Relaxed surfaces of MnAs (P63/mmc)

Miller indices refer to the conventional cell with roughly a = 3.7 Å, c = 5.8 Å. A slab's termination, or an adsorbate's site, needn't be the most stable one. Unless it was free, the lattice is the bulk crystal's, which may come from another functional.

A (10-10) slab (6 As and 6 Mn atoms, net moment 22.3 μB), relaxed in r2SCAN with the first 7 atoms held:
12
Lattice="3.7484 0 0 0 5.707 0 0 0 22.9365" pbc="T T F"
As 0 4.28 5.892
Mn 1.874 2.91 6.983
Mn 1.874 5.651 6.983
As 0 1.427 7.936
As 1.874 4.28 9.136
Mn 0 0 10.218
Mn 0 2.853 10.218
As 1.874 1.427 11.217
As 0 4.28 12.468
Mn 1.874 0.062 13.395
Mn 1.874 2.791 13.395
As 0 1.427 14.494

A (10-10) slab with H added as an adsorbate (12 As, 1 H and 12 Mn atoms, net moment 44.3 μB), relaxed in r2SCAN with the first 14 atoms held:
25
Lattice="3.7484 5.707 0 -3.7484 5.707 0 0 0 22.9365" pbc="T T F"
As 0 4.28 5.892
As 0 9.987 5.892
Mn -1.874 2.91 6.983
Mn 1.874 2.91 6.983
Mn -1.874 5.651 6.983
Mn 1.874 5.651 6.983
As 0 1.427 7.936
As 0 7.134 7.936
As -1.874 4.28 9.136
As 1.874 4.28 9.136
Mn 0 0 10.218
Mn 0 2.853 10.218
Mn 0 5.707 10.218
Mn 0 8.56 10.218
As -1.874 7.087 11.267
As 1.874 7.18 11.267
As 0.038 4.28 12.428
As -0.038 9.987 12.428
Mn 1.874 5.799 13.399
Mn -1.874 8.468 13.399
Mn -1.874 2.888 13.505
Mn -1.874 5.672 13.504
As 0 1.427 14.506
As 0 7.134 14.506
H -1.874 4.281 14.58

A (10-10) slab with H added as an adsorbate (12 As, 1 H and 12 Mn atoms, net moment 45.4 μB), relaxed in r2SCAN with the first 14 atoms held:
25
Lattice="3.7484 5.707 0 -3.7484 5.707 0 0 0 22.9365" pbc="T T F"
As 0 4.28 5.892
As 0 9.987 5.892
Mn -1.874 2.91 6.983
Mn 1.874 2.91 6.983
Mn -1.874 5.651 6.983
Mn 1.874 5.651 6.983
As 0 1.427 7.936
As 0 7.134 7.936
As -1.874 4.28 9.136
As 1.874 4.28 9.136
Mn 0 0 10.218
Mn 0 2.853 10.218
Mn 0 5.707 10.218
Mn 0 8.56 10.218
As -1.864 7.134 11.226
As 1.864 7.134 11.226
As 0 4.255 12.444
As 0 10.015 12.443
Mn -1.801 5.753 13.41
Mn 1.801 5.753 13.41
Mn -1.801 8.516 13.409
Mn 1.801 8.516 13.409
As 0 1.428 14.466
As 0 7.136 14.594
H 0 1.429 15.979

A (10-10) slab with CO added as an adsorbate (12 As, 1 C, 12 Mn and 1 O atoms, net moment 43.9 μB), relaxed in r2SCAN with the first 14 atoms held:
26
Lattice="3.7484 5.707 0 -3.7484 5.707 0 0 0 22.9365" pbc="T T F"
As 0 4.28 5.892
As 0 9.987 5.892
Mn -1.874 2.91 6.983
Mn 1.874 2.91 6.983
Mn -1.874 5.651 6.983
Mn 1.874 5.651 6.983
As 0 1.427 7.936
As 0 7.134 7.936
As -1.874 4.28 9.136
As 1.874 4.28 9.136
Mn 0 0 10.218
Mn 0 2.853 10.218
Mn 0 5.707 10.218
Mn 0 8.56 10.218
As 1.874 7.159 11.236
As -1.874 7.059 11.281
As 0.029 4.306 12.441
As -0.029 10.013 12.441
Mn -1.874 2.895 13.402
Mn 1.874 5.803 13.409
Mn -1.874 8.45 13.38
Mn -1.874 5.715 13.494
As -0.012 1.466 14.489
As 0.012 7.173 14.489
C -1.874 4.844 15.227
O -1.874 4.465 16.308

A (10-10) slab with CO added as an adsorbate (12 As, 1 C, 12 Mn and 1 O atoms, net moment 44.7 μB), relaxed in r2SCAN with the first 14 atoms held:
26
Lattice="3.7484 5.707 0 -3.7484 5.707 0 0 0 22.9365" pbc="T T F"
As 0 4.28 5.892
As 0 9.987 5.892
Mn -1.874 2.91 6.983
Mn 1.874 2.91 6.983
Mn -1.874 5.651 6.983
Mn 1.874 5.651 6.983
As 0 1.427 7.936
As 0 7.134 7.936
As -1.874 4.28 9.136
As 1.874 4.28 9.136
Mn 0 0 10.218
Mn 0 2.853 10.218
Mn 0 5.707 10.218
Mn 0 8.56 10.218
As -1.874 7.094 11.256
As 1.874 7.173 11.256
As 0.021 4.28 12.436
As -0.022 9.987 12.435
Mn 1.874 5.781 13.394
Mn -1.874 8.487 13.394
Mn -1.874 5.723 13.466
Mn 1.874 8.545 13.466
As 0 1.427 14.502
As 0 7.133 14.502
C -1.871 4.28 15.275
O -1.874 4.28 16.415

A (10-10) slab (12 As and 12 Mn atoms, net moment 44.7 μB), relaxed in r2SCAN with the first 14 atoms held:
24
Lattice="3.7484 5.707 0 -3.7484 5.707 0 0 0 22.9365" pbc="T T F"
As 0 4.28 5.892
As 0 9.987 5.892
Mn -1.874 2.91 6.983
Mn 1.874 2.91 6.983
Mn -1.874 5.651 6.983
Mn 1.874 5.651 6.983
As 0 1.427 7.936
As 0 7.134 7.936
As -1.874 4.28 9.136
As 1.874 4.28 9.136
Mn 0 0 10.218
Mn 0 2.853 10.218
Mn 0 5.707 10.218
Mn 0 8.56 10.218
As -1.874 7.134 11.224
As 1.874 7.133 11.224
As 0 4.282 12.474
As 0 9.989 12.474
Mn -1.874 5.771 13.403
Mn 1.874 5.769 13.402
Mn -1.874 8.501 13.4
Mn 1.874 8.5 13.399
As -0.001 1.429 14.501
As 0.001 7.136 14.501
